Relaxed structures from a DFT study of Zr(NEtMe)4 adsorbed on Si(100)-(2×1), with one Cl on each dimer atom

They can include metastable forms and reference structures, such as a clean host or a free molecule. Learned potentials proposed many of the starting structures, and made any amorphous part.

A slab (C12Cl16H64N4Si112Zr), relaxed in r2SCAN+rVV10 with the first 64 atoms held:
209
Lattice="15.3747 0 0 0 15.3747 0 0 0 35" pbc="T T F"
H 1.139 0 5.004
H 2.705 0 5.004
H 4.983 0 5.004
H 6.548 0 5.004
H 8.826 0 5.004
H 10.392 0 5.004
H 12.67 0 5.004
H 14.236 0 5.004
H 1.137 3.844 5
H 2.707 3.844 5
H 4.981 3.844 5
H 6.55 3.844 5
H 8.824 3.844 5
H 10.394 3.844 5
H 12.668 3.844 5
H 14.238 3.844 5
H 1.139 7.687 5.004
H 2.705 7.687 5.004
H 4.983 7.687 5.004
H 6.548 7.687 5.004
H 8.826 7.687 5.004
H 10.392 7.687 5.004
H 12.67 7.687 5.004
H 14.236 7.687 5.004
H 1.137 11.531 5
H 2.707 11.531 5
H 4.981 11.531 5
H 6.55 11.531 5
H 8.824 11.531 5
H 10.394 11.531 5
H 12.668 11.531 5
H 14.238 11.531 5
Si 0 0 5.927
Si 3.844 0 5.927
Si 7.687 0 5.927
Si 11.531 0 5.927
Si 0 3.844 5.927
Si 3.844 3.844 5.927
Si 7.687 3.844 5.927
Si 11.531 3.844 5.927
Si 0 7.687 5.927
Si 3.844 7.687 5.927
Si 7.687 7.687 5.927
Si 11.531 7.687 5.927
Si 0 11.531 5.927
Si 3.844 11.531 5.927
Si 7.687 11.531 5.927
Si 11.531 11.531 5.927
Si 0 1.922 7.286
Si 3.844 1.922 7.286
Si 7.687 1.922 7.286
Si 11.531 1.922 7.286
Si 0 5.766 7.286
Si 3.844 5.766 7.286
Si 7.687 5.766 7.286
Si 11.531 5.766 7.286
Si 0 9.609 7.286
Si 3.844 9.609 7.286
Si 7.687 9.609 7.286
Si 11.531 9.609 7.286
Si 0 13.453 7.286
Si 3.844 13.453 7.286
Si 7.687 13.453 7.286
Si 11.531 13.453 7.286
Si 1.922 1.953 8.643
Si 5.766 1.954 8.643
Si 9.609 1.954 8.643
Si 13.453 1.952 8.645
Si 1.922 5.735 8.643
Si 5.766 5.734 8.643
Si 9.609 5.735 8.642
Si 13.453 5.735 8.645
Si 1.922 9.64 8.643
Si 5.766 9.639 8.643
Si 9.609 9.639 8.643
Si 13.453 9.64 8.644
Si 1.921 13.423 8.643
Si 5.766 13.424 8.643
Si 9.609 13.423 8.642
Si 13.453 13.423 8.644
Si 1.921 0.001 9.923
Si 5.766 0.002 9.922
Si 9.61 0.001 9.922
Si 13.455 0 9.927
Si 1.921 7.688 9.923
Si 5.766 7.686 9.922
Si 9.61 7.686 9.922
Si 13.453 7.688 9.925
Si 1.923 3.845 10.079
Si 5.765 3.844 10.081
Si 9.609 3.845 10.078
Si 13.454 3.843 10.081
Si 1.92 11.532 10.077
Si 5.766 11.531 10.075
Si 9.611 11.532 10.076
Si 13.453 11.531 10.079
Si 3.844 0.004 11.243
Si 7.689 0.002 11.244
Si 11.53 0.001 11.246
Si 0 7.69 11.247
Si 3.843 7.686 11.243
Si 7.688 7.685 11.244
Si 11.53 7.687 11.247
Si 0.002 15.373 11.251
Si 0.003 3.843 11.478
Si 3.843 3.845 11.478
Si 7.687 3.846 11.477
Si 11.53 3.845 11.476
Si -0.001 11.532 11.478
Si 3.844 11.532 11.469
Si 7.689 11.533 11.471
Si 11.531 11.532 11.475
Si 0.005 1.828 12.732
Si 3.841 1.829 12.729
Si 7.689 1.83 12.726
Si 11.53 1.83 12.727
Si 0.002 5.859 12.727
Si 3.843 5.861 12.729
Si 7.686 5.86 12.732
Si 11.53 5.858 12.729
Si 0.001 9.518 12.73
Si 3.84 9.518 12.717
Si 7.69 9.517 12.718
Si 11.529 9.517 12.726
Si 0.002 13.543 12.735
Si 3.846 13.546 12.717
Si 7.689 13.546 12.723
Si 11.53 13.546 12.728
Si 1.924 1.2 13.95
Si 5.766 1.212 13.936
Si 9.609 1.21 13.942
Si 13.453 1.215 13.938
Si 1.921 6.484 13.941
Si 5.763 6.487 13.943
Si 9.609 6.481 13.943
Si 13.454 6.477 13.94
Si 1.926 8.905 13.943
Si 5.765 8.905 13.925
Si 9.606 8.9 13.941
Si 13.45 8.894 13.937
Si 1.931 14.153 13.944
Si 5.766 14.169 13.93
Si 9.608 14.165 13.942
Si 13.45 14.172 13.94
Cl 1.923 1.891 15.89
Cl 5.766 1.913 15.873
Cl 9.609 1.913 15.877
Cl 13.454 1.916 15.874
Cl 1.916 5.766 15.874
Cl 5.755 5.808 15.888
Cl 9.608 5.779 15.879
Cl 13.46 5.783 15.879
Cl 1.953 9.616 15.874
Cl 5.776 9.633 15.851
Cl 9.597 9.607 15.875
Cl 13.436 9.584 15.877
Cl 1.972 13.418 15.867
Cl 5.76 13.474 15.868
Cl 9.598 13.458 15.876
Cl 13.439 13.491 15.883
H 15.235 11.677 17.183
H 3.536 7.806 17.585
H 6.69 11.538 17.896
H 1.04 7.806 18.099
H 0.056 10.197 18.115
H 4.229 11.409 18.108
C 15.251 11.271 18.204
H 0.45 13.791 18.189
H 4.527 8.978 18.46
C 3.718 8.253 18.574
H 14.241 11.409 18.624
H 4.798 13.001 18.591
C 6.24 11.425 18.884
C 4.801 11.938 18.894
N 0.889 11.911 19.019
C 1.357 8.054 19.127
N 2.537 8.905 19.095
H 4.091 7.453 19.229
H 6.278 10.37 19.165
C 0.598 13.324 19.175
H 2.627 14.041 19.396
H 2.251 6.097 19.473
H 0.53 8.628 19.569
H 6.855 11.983 19.591
H 15.007 13.44 19.699
H 0.558 6.222 19.947
C 1.509 6.759 19.922
C 1.676 14.078 19.931
Zr 2.332 10.768 19.978
H 1.391 15.124 20.055
N 4.113 11.774 20.161
H 1.834 13.655 20.928
H 1.812 6.966 20.95
H 4.74 13.627 20.959
C 4.666 12.563 21.237
H 5.67 12.235 21.536
H 3.454 8.597 21.598
H 15.279 11.838 21.575
N 1.552 10.574 21.888
H 4.021 12.493 22.115
C 0.314 11.177 22.34
C 3.468 9.144 22.546
H 4.194 9.955 22.458
H 14.925 10.417 22.571
C 2.089 9.678 22.897
H 1.397 8.834 23.066
H 3.82 8.457 23.317
H 0.464 11.767 23.257
H 2.147 10.21 23.861

A slab (C12Cl16H64N4Si112Zr), relaxed in r2SCAN+rVV10 with the first 64 atoms held:
209
Lattice="15.3747 0 0 0 15.3747 0 0 0 35" pbc="T T F"
H 1.139 0 5.004
H 2.705 0 5.004
H 4.983 0 5.004
H 6.548 0 5.004
H 8.826 0 5.004
H 10.392 0 5.004
H 12.67 0 5.004
H 14.236 0 5.004
H 1.137 3.844 5
H 2.707 3.844 5
H 4.981 3.844 5
H 6.55 3.844 5
H 8.824 3.844 5
H 10.394 3.844 5
H 12.668 3.844 5
H 14.238 3.844 5
H 1.139 7.687 5.004
H 2.705 7.687 5.004
H 4.983 7.687 5.004
H 6.548 7.687 5.004
H 8.826 7.687 5.004
H 10.392 7.687 5.004
H 12.67 7.687 5.004
H 14.236 7.687 5.004
H 1.137 11.531 5
H 2.707 11.531 5
H 4.981 11.531 5
H 6.55 11.531 5
H 8.824 11.531 5
H 10.394 11.531 5
H 12.668 11.531 5
H 14.238 11.531 5
Si 0 0 5.927
Si 3.844 0 5.927
Si 7.687 0 5.927
Si 11.531 0 5.927
Si 0 3.844 5.927
Si 3.844 3.844 5.927
Si 7.687 3.844 5.927
Si 11.531 3.844 5.927
Si 0 7.687 5.927
Si 3.844 7.687 5.927
Si 7.687 7.687 5.927
Si 11.531 7.687 5.927
Si 0 11.531 5.927
Si 3.844 11.531 5.927
Si 7.687 11.531 5.927
Si 11.531 11.531 5.927
Si 0 1.922 7.286
Si 3.844 1.922 7.286
Si 7.687 1.922 7.286
Si 11.531 1.922 7.286
Si 0 5.766 7.286
Si 3.844 5.766 7.286
Si 7.687 5.766 7.286
Si 11.531 5.766 7.286
Si 0 9.609 7.286
Si 3.844 9.609 7.286
Si 7.687 9.609 7.286
Si 11.531 9.609 7.286
Si 0 13.453 7.286
Si 3.844 13.453 7.286
Si 7.687 13.453 7.286
Si 11.531 13.453 7.286
Si 1.922 1.952 8.644
Si 5.765 1.953 8.644
Si 9.609 1.953 8.643
Si 13.453 1.954 8.642
Si 1.922 5.735 8.644
Si 5.765 5.735 8.644
Si 9.609 5.735 8.643
Si 13.453 5.736 8.643
Si 1.922 9.641 8.643
Si 5.765 9.64 8.644
Si 9.609 9.639 8.643
Si 13.453 9.639 8.644
Si 1.922 13.424 8.644
Si 5.765 13.422 8.644
Si 9.609 13.422 8.642
Si 13.453 13.421 8.642
Si 1.925 0.001 9.926
Si 5.764 0 9.924
Si 9.61 0 9.921
Si 13.453 0 9.919
Si 1.92 7.688 9.923
Si 5.765 7.688 9.923
Si 9.609 7.688 9.923
Si 13.452 7.687 9.925
Si 1.923 3.844 10.079
Si 5.765 3.844 10.078
Si 9.609 3.844 10.078
Si 13.453 3.845 10.078
Si 1.922 11.532 10.078
Si 5.764 11.532 10.079
Si 9.61 11.531 10.076
Si 13.454 11.53 10.078
Si 7.688 0 11.242
Si 11.533 0 11.241
Si 15.373 0 11.242
Si 0 7.687 11.248
Si 3.842 7.689 11.245
Si 7.687 7.688 11.245
Si 11.53 7.687 11.248
Si 3.846 0.001 11.252
Si 0 3.845 11.475
Si 3.845 3.843 11.477
Si 7.687 3.844 11.475
Si 11.531 3.845 11.475
Si 0 11.532 11.476
Si 3.842 11.534 11.477
Si 7.688 11.53 11.472
Si 11.532 11.53 11.474
Si 3.848 1.831 12.734
Si 7.687 1.828 12.723
Si 11.533 1.829 12.722
Si 15.372 1.829 12.721
Si 0 5.858 12.73
Si 3.842 5.86 12.725
Si 7.686 5.859 12.726
Si 11.529 5.858 12.729
Si 0 9.517 12.728
Si 3.842 9.518 12.726
Si 7.688 9.518 12.726
Si 11.53 9.517 12.728
Si 0 13.548 12.725
Si 3.843 13.546 12.735
Si 7.688 13.545 12.72
Si 11.534 13.546 12.721
Si 1.919 1.216 13.934
Si 5.772 1.206 13.947
Si 9.61 1.208 13.931
Si 13.453 1.21 13.939
Si 1.923 6.479 13.942
Si 5.763 6.484 13.935
Si 9.606 6.478 13.941
Si 13.452 6.478 13.942
Si 1.922 8.898 13.941
Si 5.765 8.902 13.938
Si 9.608 8.897 13.942
Si 13.452 8.897 13.942
Si 1.918 14.169 13.944
Si 5.771 14.164 13.939
Si 9.611 14.164 13.93
Si 13.452 14.166 13.939
Cl 5.816 1.862 15.899
Cl 9.611 1.917 15.864
Cl 13.45 1.911 15.875
Cl 1.904 1.966 15.852
Cl 1.93 5.78 15.88
Cl 5.757 5.781 15.87
Cl 9.592 5.771 15.877
Cl 13.449 5.774 15.877
Cl 1.924 9.602 15.876
Cl 5.765 9.606 15.873
Cl 9.606 9.598 15.878
Cl 13.452 9.601 15.876
Cl 1.893 13.451 15.874
Cl 5.793 13.478 15.881
Cl 9.614 13.451 15.862
Cl 13.448 13.466 15.875
H 7.501 3.835 17.307
H 3.685 15.127 17.47
H 4.787 3.79 17.89
H 7.642 15.297 17.947
H 3.765 1.378 18.116
H 9.355 15.31 18.344
C 3.675 0.327 18.411
C 7.534 3.866 18.409
H 9.693 4.012 18.41
H 1.511 0.457 18.461
H 4.775 13.318 18.606
H 9.082 2.373 18.674
H 7.376 4.923 18.681
H 8.37 13.878 18.705
C 8.372 14.98 18.707
C 8.906 3.428 18.89
C 5.173 3.687 18.916
N 6.478 3.059 18.982
C 2.329 0.12 19.102
N 4.826 15.345 19.217
H 2.153 14.442 19.331
H 5.179 4.687 19.373
H 4.428 3.096 19.474
C 4.888 13.927 19.517
Zr 6.297 1.242 19.949
N 8.027 0.146 20.006
H 2.29 0.681 20.04
H 8.992 3.558 19.972
H 5.854 13.674 19.964
H 10.82 0.051 20.104
H 4.109 13.599 20.22
C 10.299 0.317 21.025
H 10.243 1.406 21.08
H 8.983 13.985 21.066
C 8.899 15.085 21.078
H 6.33 3.707 21.808
N 5.907 1.678 21.919
H 10.904 15.334 21.861
H 8.427 15.356 22.027
H 5.113 15.135 22.23
C 6.146 2.95 22.578
C 5.317 0.679 22.788
H 8.246 2.664 23.011
H 5.24 3.265 23.121
H 4.361 1.023 23.211
C 7.33 2.932 23.543
H 5.971 0.407 23.628
H 7.472 3.914 24
H 7.183 2.211 24.348

A slab (C12Cl16H64N4Si112Zr), relaxed in r2SCAN+rVV10 with the first 64 atoms held:
209
Lattice="15.3747 0 0 0 15.3747 0 0 0 35" pbc="T T F"
H 1.139 0 5.004
H 2.705 0 5.004
H 4.983 0 5.004
H 6.548 0 5.004
H 8.826 0 5.004
H 10.392 0 5.004
H 12.67 0 5.004
H 14.236 0 5.004
H 1.137 3.844 5
H 2.707 3.844 5
H 4.981 3.844 5
H 6.55 3.844 5
H 8.824 3.844 5
H 10.394 3.844 5
H 12.668 3.844 5
H 14.238 3.844 5
H 1.139 7.687 5.004
H 2.705 7.687 5.004
H 4.983 7.687 5.004
H 6.548 7.687 5.004
H 8.826 7.687 5.004
H 10.392 7.687 5.004
H 12.67 7.687 5.004
H 14.236 7.687 5.004
H 1.137 11.531 5
H 2.707 11.531 5
H 4.981 11.531 5
H 6.55 11.531 5
H 8.824 11.531 5
H 10.394 11.531 5
H 12.668 11.531 5
H 14.238 11.531 5
Si 0 0 5.927
Si 3.844 0 5.927
Si 7.687 0 5.927
Si 11.531 0 5.927
Si 0 3.844 5.927
Si 3.844 3.844 5.927
Si 7.687 3.844 5.927
Si 11.531 3.844 5.927
Si 0 7.687 5.927
Si 3.844 7.687 5.927
Si 7.687 7.687 5.927
Si 11.531 7.687 5.927
Si 0 11.531 5.927
Si 3.844 11.531 5.927
Si 7.687 11.531 5.927
Si 11.531 11.531 5.927
Si 0 1.922 7.286
Si 3.844 1.922 7.286
Si 7.687 1.922 7.286
Si 11.531 1.922 7.286
Si 0 5.766 7.286
Si 3.844 5.766 7.286
Si 7.687 5.766 7.286
Si 11.531 5.766 7.286
Si 0 9.609 7.286
Si 3.844 9.609 7.286
Si 7.687 9.609 7.286
Si 11.531 9.609 7.286
Si 0 13.453 7.286
Si 3.844 13.453 7.286
Si 7.687 13.453 7.286
Si 11.531 13.453 7.286
Si 1.922 1.953 8.643
Si 5.766 1.953 8.644
Si 9.609 1.953 8.643
Si 13.453 1.953 8.643
Si 1.922 5.735 8.644
Si 5.766 5.735 8.644
Si 9.609 5.735 8.644
Si 13.453 5.735 8.644
Si 1.922 9.639 8.643
Si 5.766 9.639 8.643
Si 9.61 9.641 8.643
Si 13.452 9.639 8.643
Si 1.922 13.422 8.643
Si 5.766 13.423 8.644
Si 9.609 13.423 8.644
Si 13.453 13.422 8.643
Si 1.921 0 9.921
Si 5.767 0.001 9.924
Si 9.608 0.002 9.925
Si 13.453 0 9.922
Si 1.922 7.687 9.924
Si 5.765 7.688 9.924
Si 9.611 7.689 9.922
Si 13.453 7.687 9.924
Si 1.922 3.843 10.078
Si 5.765 3.844 10.079
Si 9.609 3.843 10.078
Si 13.454 3.844 10.079
Si 1.921 11.53 10.077
Si 5.767 11.531 10.078
Si 9.61 11.531 10.078
Si 13.451 11.531 10.078
Si 0 0.001 11.245
Si 3.843 0 11.242
Si 11.532 -0.001 11.246
Si 0 7.687 11.247
Si 3.843 7.686 11.247
Si 7.689 7.69 11.243
Si 11.531 7.687 11.247
Si 7.687 0.004 11.25
Si 0.001 3.843 11.477
Si 3.843 3.842 11.476
Si 7.687 3.842 11.476
Si 11.532 3.845 11.475
Si -0.001 11.529 11.473
Si 3.844 11.527 11.471
Si 7.689 11.532 11.476
Si 11.53 11.532 11.477
Si 0.003 1.828 12.73
Si 3.843 1.826 12.726
Si 7.684 1.832 12.736
Si 11.535 1.83 12.723
Si 0 5.858 12.727
Si 3.842 5.857 12.727
Si 7.691 5.86 12.72
Si 11.531 5.858 12.729
Si 0 9.516 12.728
Si 3.844 9.516 12.728
Si 7.688 9.517 12.728
Si 11.531 9.516 12.728
Si 3.843 13.542 12.717
Si 7.69 13.546 12.727
Si 11.53 13.547 12.73
Si 15.372 13.544 12.721
Si 1.925 1.2 13.941
Si 5.759 1.203 13.946
Si 9.614 1.217 13.937
Si 13.455 1.21 13.941
Si 1.921 6.48 13.941
Si 5.77 6.476 13.93
Si 9.608 6.478 13.941
Si 13.453 6.477 13.941
Si 1.922 8.898 13.941
Si 5.766 8.895 13.941
Si 9.609 8.897 13.942
Si 13.453 8.897 13.941
Si 1.921 14.157 13.929
Si 5.763 14.16 13.93
Si 9.609 14.172 13.944
Si 13.454 14.165 13.941
Cl 1.943 1.877 15.886
Cl 5.721 1.86 15.898
Cl 9.633 1.943 15.865
Cl 13.461 1.912 15.877
Cl 1.919 5.784 15.879
Cl 5.784 5.754 15.858
Cl 9.603 5.774 15.877
Cl 13.453 5.773 15.876
Cl 1.925 9.596 15.878
Cl 5.765 9.586 15.881
Cl 9.608 9.604 15.876
Cl 13.454 9.6 15.877
Cl 1.918 13.442 15.86
Cl 5.757 13.454 15.864
Cl 9.608 13.48 15.885
Cl 13.457 13.463 15.877
H 7.693 0.213 17.438
H 3.589 4.014 17.404
H 3.82 15.323 17.941
H 7.616 2.891 17.965
H 5.2 3.913 18.085
C 4.143 4.01 18.358
H 4.289 6.174 18.434
C 7.686 0.173 18.539
H 1.748 2.942 18.488
H 7.831 13.392 18.54
H 3.734 13.635 18.452
H 6.181 14 18.724
H 2.333 14.709 18.653
C 3.429 14.658 18.725
H 8.732 0.326 18.849
C 7.482 2.54 18.999
C 7.223 14.176 18.997
N 6.863 1.232 19.084
N 3.76 2.854 19.143
C 3.934 5.352 19.059
H 2.879 5.533 19.271
C 2.335 2.802 19.41
H 8.467 2.556 19.488
H 6.867 3.295 19.515
H 2.062 1.827 19.825
Zr 5.015 1.414 19.975
H 4.478 5.375 20.007
N 3.941 15.043 20.025
H 1.998 3.568 20.122
H 7.3 14.085 20.083
H 1.481 13.817 20.591
H 3.888 13.11 20.832
C 3.579 14.136 21.096
C 2.091 14.135 21.438
H 1.768 15.136 21.733
H 7.439 1.64 21.931
N 5.379 1.869 21.946
H 4.15 14.419 21.985
H 3.38 2.485 22.134
H 1.888 13.451 22.265
C 6.64 1.8 22.662
C 4.285 2.388 22.744
H 4.513 3.386 23.147
H 6.844 2.766 23.151
H 6.548 15.09 23.233
H 4.03 1.737 23.591
C 6.701 0.687 23.707
H 7.674 0.679 24.203
H 5.938 0.814 24.476

A slab (C12Cl16H64N4Si112Zr), relaxed in r2SCAN+rVV10 with the first 64 atoms held:
209
Lattice="15.3747 0 0 0 15.3747 0 0 0 35" pbc="T T F"
H 1.139 0 5.004
H 2.705 0 5.004
H 4.983 0 5.004
H 6.548 0 5.004
H 8.826 0 5.004
H 10.392 0 5.004
H 12.67 0 5.004
H 14.236 0 5.004
H 1.137 3.844 5
H 2.707 3.844 5
H 4.981 3.844 5
H 6.55 3.844 5
H 8.824 3.844 5
H 10.394 3.844 5
H 12.668 3.844 5
H 14.238 3.844 5
H 1.139 7.687 5.004
H 2.705 7.687 5.004
H 4.983 7.687 5.004
H 6.548 7.687 5.004
H 8.826 7.687 5.004
H 10.392 7.687 5.004
H 12.67 7.687 5.004
H 14.236 7.687 5.004
H 1.137 11.531 5
H 2.707 11.531 5
H 4.981 11.531 5
H 6.55 11.531 5
H 8.824 11.531 5
H 10.394 11.531 5
H 12.668 11.531 5
H 14.238 11.531 5
Si 0 0 5.927
Si 3.844 0 5.927
Si 7.687 0 5.927
Si 11.531 0 5.927
Si 0 3.844 5.927
Si 3.844 3.844 5.927
Si 7.687 3.844 5.927
Si 11.531 3.844 5.927
Si 0 7.687 5.927
Si 3.844 7.687 5.927
Si 7.687 7.687 5.927
Si 11.531 7.687 5.927
Si 0 11.531 5.927
Si 3.844 11.531 5.927
Si 7.687 11.531 5.927
Si 11.531 11.531 5.927
Si 0 1.922 7.286
Si 3.844 1.922 7.286
Si 7.687 1.922 7.286
Si 11.531 1.922 7.286
Si 0 5.766 7.286
Si 3.844 5.766 7.286
Si 7.687 5.766 7.286
Si 11.531 5.766 7.286
Si 0 9.609 7.286
Si 3.844 9.609 7.286
Si 7.687 9.609 7.286
Si 11.531 9.609 7.286
Si 0 13.453 7.286
Si 3.844 13.453 7.286
Si 7.687 13.453 7.286
Si 11.531 13.453 7.286
Si 1.922 1.952 8.644
Si 5.765 1.953 8.643
Si 9.61 1.953 8.643
Si 13.453 1.952 8.645
Si 1.921 5.734 8.641
Si 5.766 5.735 8.643
Si 9.61 5.735 8.642
Si 13.453 5.735 8.644
Si 1.922 9.641 8.644
Si 5.766 9.64 8.644
Si 9.609 9.641 8.644
Si 13.453 9.64 8.644
Si 1.921 13.422 8.642
Si 5.766 13.422 8.642
Si 9.61 13.422 8.642
Si 13.453 13.423 8.645
Si 5.766 -0.001 9.921
Si 9.612 -0.001 9.922
Si 13.453 0 9.927
Si 1.92 7.686 9.921
Si 5.766 7.687 9.923
Si 9.61 7.687 9.922
Si 13.453 7.687 9.924
Si 1.921 15.372 9.923
Si 1.92 3.844 10.076
Si 5.766 3.844 10.077
Si 9.611 3.845 10.077
Si 13.453 3.844 10.08
Si 1.922 11.533 10.079
Si 5.766 11.532 10.078
Si 9.609 11.533 10.079
Si 13.453 11.532 10.079
Si 0.001 0 11.249
Si 0 7.687 11.247
Si 3.841 7.683 11.242
Si 7.689 7.686 11.245
Si 11.531 7.687 11.246
Si 3.844 15.37 11.243
Si 7.69 15.373 11.241
Si 11.53 0 11.251
Si 0 3.844 11.477
Si 3.841 3.845 11.471
Si 7.689 3.846 11.471
Si 11.531 3.843 11.477
Si 0 11.532 11.477
Si 3.845 11.535 11.475
Si 7.687 11.535 11.476
Si 11.531 11.533 11.477
Si 0.001 1.829 12.731
Si 3.84 1.828 12.714
Si 7.691 1.829 12.715
Si 11.529 1.83 12.732
Si 0 5.859 12.729
Si 3.842 5.857 12.727
Si 7.689 5.857 12.727
Si 11.531 5.859 12.728
Si 0.001 9.517 12.728
Si 3.84 9.516 12.716
Si 7.69 9.518 12.722
Si 11.532 9.517 12.726
Si 0.001 13.545 12.73
Si 3.85 13.548 12.734
Si 11.53 13.545 12.733
Si 7.686 13.551 12.729
Si 1.925 1.209 13.941
Si 5.764 1.229 13.923
Si 9.604 1.209 13.943
Si 13.453 1.21 13.943
Si 1.922 6.479 13.942
Si 5.765 6.479 13.936
Si 9.609 6.479 13.941
Si 13.453 6.479 13.941
Si 1.924 8.898 13.939
Si 5.762 8.894 13.918
Si 9.61 8.897 13.938
Si 13.453 8.898 13.941
Si 1.925 14.165 13.941
Si 9.606 14.165 13.946
Si 13.454 14.165 13.944
Si 5.77 14.179 13.952
Cl 5.757 2.035 15.817
Cl 1.935 1.908 15.879
Cl 9.588 1.906 15.881
Cl 13.454 1.912 15.879
Cl 1.924 5.777 15.878
Cl 5.766 5.812 15.884
Cl 9.606 5.78 15.878
Cl 13.453 5.776 15.877
Cl 1.934 9.61 15.873
Cl 5.745 9.598 15.853
Cl 9.609 9.601 15.873
Cl 13.454 9.603 15.876
Cl 1.939 13.462 15.877
Cl 5.804 13.48 15.891
Cl 9.591 13.467 15.885
Cl 13.456 13.465 15.881
H 4.078 0.008 17.414
H 7.959 11.386 17.585
H 6.744 0.174 17.772
H 4.251 11.982 17.819
H 6.316 11.03 18.081
H 7.692 9.011 18.292
H 3.884 10.325 18.303
H 2.613 11.563 18.313
C 4.072 0.1 18.514
C 7.337 11.143 18.464
C 3.677 11.379 18.536
H 1.915 0.066 18.605
H 4.126 1.183 18.717
C 6.462 0.176 18.834
H 9.28 12.967 18.918
H 2.664 13.863 18.861
C 7.777 9.8 19.043
N 5.229 14.828 19.095
C 2.765 14.931 19.062
H 6.384 1.225 19.158
H 8.815 9.824 19.38
N 7.349 12.247 19.402
H 7.3 15.107 19.384
C 8.678 12.659 19.79
H 7.147 9.534 19.895
N 4.006 11.747 19.898
H 2.781 9.208 20.034
Zr 5.575 13.066 20.109
H 2.713 15.072 20.145
H 9.241 11.867 20.305
H 8.632 13.508 20.477
H 2.066 11.518 20.66
C 3.096 11.19 20.881
C 3.121 9.666 20.965
H 4.132 9.307 21.166
H 5.325 0.317 21.723
H 2.464 9.315 21.763
H 3.35 11.614 21.858
H 7.323 11.346 22.001
N 5.812 13.68 22.07
H 5.614 10.941 22.206
C 5.623 15.038 22.544
C 6.485 11.381 22.701
H 6.544 0.069 22.99
C 6.205 12.803 23.157
H 4.844 15.089 23.32
H 6.729 10.745 23.552
H 7.104 13.204 23.655
H 5.417 12.792 23.929

The free adsorbate (C12H32N4Zr), relaxed in r2SCAN+rVV10:
49
C12H32N4Zr
Zr -0.156 0.122 -0.095
C 3.639 0.745 -1.395
C 2.219 1.29 -1.263
N 1.63 1.127 0.053
C 2.263 1.91 1.085
H 4.332 1.308 -0.769
H 3.679 -0.301 -1.085
H 3.989 0.818 -2.427
H 1.575 0.776 -2
H 2.211 2.353 -1.563
H 1.676 1.858 2.004
H 3.279 1.565 1.321
H 2.339 2.971 0.799
C -0.987 -3.8 -0.056
C -1.159 -2.541 -0.902
N 0.029 -1.711 -1.027
C 1.114 -2.352 -1.733
H -0.675 -3.542 0.957
H -0.241 -4.471 -0.484
H -1.929 -4.349 0.006
H -1.522 -2.826 -1.905
H -1.963 -1.935 -0.456
H 1.552 -3.194 -1.18
H 1.919 -1.638 -1.918
H 0.783 -2.74 -2.708
C 0.973 -1.421 2.497
C -0.436 -0.949 2.821
N -0.991 -0.085 1.796
C -2.285 0.428 2.197
H 1.667 -0.58 2.435
H 1.005 -1.958 1.543
H 1.337 -2.103 3.267
H -1.09 -1.825 2.98
H -0.42 -0.413 3.785
H -2.71 1.059 1.415
H -2.215 1.026 3.119
H -3.002 -0.384 2.398
C -0.93 3.33 0.006
C -1.838 2.641 -0.997
N -1.552 1.228 -1.156
C -2.413 0.645 -2.166
H -1.235 4.369 0.143
H 0.108 3.319 -0.33
H -0.972 2.841 0.985
H -1.758 3.155 -1.97
H -2.889 2.767 -0.683
H -2.284 1.138 -3.142
H -3.476 0.74 -1.897
H -2.194 -0.415 -2.305
